Relaxed surfaces of Ni3Si (Pm-3m)

Miller indices refer to the conventional cell with roughly a = 3.5 Å. A slab's termination, or an adsorbate's site, needn't be the most stable one. Unless it was free, the lattice is the bulk crystal's, which may come from another functional.

A (311) slab (30 Ni and 10 Si atoms), relaxed in r2SCAN:
40
Lattice="4.8995 0 0 2.4498 8.125 0 0 0 23.3813" pbc="T T F"
Si 4.9 0.154 7.146
Ni 4.9 7.951 7.102
Ni 3.666 4.157 7.196
Ni 6.133 4.157 7.196
Ni 2.45 6.15 7.834
Ni 1.228 1.846 7.96
Ni 3.671 1.846 7.96
Si 4.9 5.881 8.035
Si 2.45 3.689 9.082
Ni 4.9 3.568 9.152
Ni 3.68 7.797 9.176
Ni 6.119 7.797 9.176
Ni 3.666 5.511 10.016
Ni 6.133 5.511 10.016
Si 4.9 1.469 10.115
Ni 2.45 1.583 10.082
Ni 1.225 3.357 11.241
Ni 3.674 3.357 11.241
Ni 2.45 7.276 11.234
Si 4.9 7.393 11.194
Ni 1.225 1.074 12.14
Ni 3.674 1.074 12.14
Ni 4.9 5.281 12.147
Si 2.45 5.164 12.187
Ni 2.45 2.849 13.299
Si 4.9 2.962 13.267
Ni 3.683 7.046 13.366
Ni 6.116 7.046 13.366
Ni 4.9 0.864 14.229
Ni 3.669 4.76 14.206
Ni 6.13 4.76 14.206
Si 2.45 0.743 14.3
Si 2.45 6.676 15.347
Ni 1.228 2.585 15.422
Ni 3.671 2.585 15.422
Ni 4.9 6.407 15.547
Ni 1.234 0.275 16.185
Ni 3.666 0.275 16.185
Si 4.9 4.278 16.235
Ni 2.45 4.605 16.279

A (310) slab (60 Ni and 20 Si atoms), relaxed in r2SCAN:
80
Lattice="6.929 0 0 0 10.9557 0 0 0 24.9357" pbc="T T F"
Ni 0 5.476 7.292
Si 0 10.918 7.271
Ni 1.493 9.145 7.633
Ni 5.436 9.145 7.633
Ni 1.756 3.911 7.734
Ni 5.173 3.911 7.734
Ni 0 2.142 7.981
Si 0 7.539 8.146
Si 3.464 7.921 8.135
Ni 3.464 2.254 8.258
Ni 2.007 6.248 8.45
Ni 4.922 6.248 8.45
Ni 1.737 0.532 8.586
Ni 5.192 0.532 8.586
Si 3.464 4.441 9.131
Ni 3.464 9.901 9.077
Si 0 4.315 9.183
Ni 0 9.884 9.395
Ni 1.616 2.655 9.742
Ni 5.313 2.655 9.742
Ni 1.718 8.236 9.849
Ni 5.211 8.236 9.849
Ni 0 6.492 10.152
Si 0 1.081 10.254
Si 3.464 1.122 10.269
Ni 3.464 6.634 10.389
Ni 1.753 4.926 10.682
Ni 5.176 4.926 10.682
Ni 1.866 10.468 10.826
Ni 5.063 10.468 10.826
Ni 3.464 3.268 11.242
Si 3.464 8.783 11.38
Ni 0 3.356 11.45
Si 0 8.712 11.454
Ni 1.718 1.673 11.966
Ni 5.211 1.673 11.966
Ni 1.618 7.023 11.973
Ni 5.311 7.023 11.973
Ni 0 10.916 12.342
Si 3.464 5.503 12.445
Si 0 5.453 12.49
Ni 3.464 0.04 12.594
Ni 1.846 3.933 12.963
Ni 5.083 3.933 12.963
Ni 1.747 9.283 12.97
Ni 5.182 9.283 12.97
Si 3.464 2.243 13.482
Ni 3.464 7.6 13.485
Si 0 2.173 13.556
Ni 0 7.688 13.694
Ni 1.598 0.488 14.109
Ni 5.331 0.488 14.109
Ni 1.712 6.03 14.254
Ni 5.217 6.03 14.254
Ni 0 4.322 14.546
Si 0 9.833 14.666
Si 3.464 9.875 14.682
Ni 3.464 4.464 14.784
Ni 1.747 2.72 15.086
Ni 5.182 2.72 15.086
Ni 1.848 8.301 15.194
Ni 5.081 8.301 15.194
Ni 3.464 1.072 15.541
Si 0 6.515 15.804
Si 3.464 6.641 15.752
Ni 0 1.055 15.859
Ni 1.728 10.424 16.35
Ni 5.201 10.424 16.35
Ni 1.457 4.708 16.486
Ni 5.472 4.708 16.486
Ni 0 8.702 16.678
Si 0 3.035 16.801
Si 3.464 3.417 16.789
Ni 3.464 8.813 16.955
Ni 1.708 7.045 17.201
Ni 5.221 7.045 17.201
Ni 1.971 1.811 17.302
Ni 4.958 1.811 17.302
Ni 3.464 5.479 17.644
Si 3.464 0.038 17.664

A (221) slab (27 Ni and 9 Si atoms), relaxed in r2SCAN with the first 16 atoms held:
36
Lattice="4.8995 0 0 2.4498 7.3493 0 0 0 23.7961" pbc="T T F"
Si 2.45 5.716 9.877
Ni 4.9 5.716 9.877
Ni 1.225 3.675 10.454
Ni 3.675 3.675 10.454
Ni 2.45 1.633 11.032
Si 4.9 1.633 11.032
Ni 3.675 6.941 11.609
Ni 6.124 6.941 11.609
Ni 2.45 4.9 12.187
Si 4.9 4.9 12.187
Ni 1.225 2.858 12.764
Ni 3.675 2.858 12.764
Si 2.45 0.817 13.342
Ni 4.9 0.817 13.342
Ni 3.675 6.124 13.919
Ni 6.124 6.124 13.919
Ni 1.255 1.151 7.113
Ni 3.644 1.151 7.113
Ni 2.45 6.506 7.606
Si 4.9 6.496 7.607
Ni 3.664 4.513 8.147
Ni 6.135 4.513 8.147
Si 2.45 2.514 8.649
Ni 4.9 2.466 8.719
Ni 1.224 0.414 9.329
Ni 3.676 0.414 9.329
Ni 4.9 4.1 14.444
Si 2.45 4.062 14.51
Ni 1.203 2.014 15.142
Ni 3.696 2.014 15.142
Ni 2.45 0.023 15.631
Si 2.45 7.332 15.628
Ni 3.656 5.341 16.192
Ni 6.143 5.341 16.192
Ni 2.45 3.308 16.733
Si 4.9 3.421 16.652

A (211) slab (24 Ni and 8 Si atoms), relaxed in r2SCAN with the first 12 atoms held:
32
Lattice="4.8995 0 0 0 6.0007 0 0 0 24.5878" pbc="T T F"
Si 0 4 10.526
Ni 2.45 4 10.526
Ni 1.225 0 11.233
Ni 3.675 0 11.233
Ni 0 2 11.94
Si 2.45 2 11.94
Ni 1.225 4 12.647
Ni 3.675 4 12.647
Si 0 0 13.355
Ni 2.45 0 13.355
Ni 1.225 2 14.062
Ni 3.675 2 14.062
Ni 1.211 0.156 7.152
Ni 3.689 0.156 7.152
Si 0 2.074 7.728
Ni 2.45 2.08 7.705
Ni 1.202 4.017 8.37
Ni 3.698 4.017 8.37
Si 2.45 5.973 9.106
Ni 0 5.978 9.17
Ni 1.228 2.011 9.817
Ni 3.671 2.011 9.817
Ni 0 3.996 14.753
Si 2.45 3.968 14.776
Ni 1.216 5.988 15.429
Ni 3.684 5.988 15.429
Si 0 2.029 16.169
Ni 2.45 1.89 16.356
Ni 1.233 3.949 16.838
Ni 3.667 3.949 16.838
Si 2.45 5.808 17.423
Ni 0 0.099 17.471
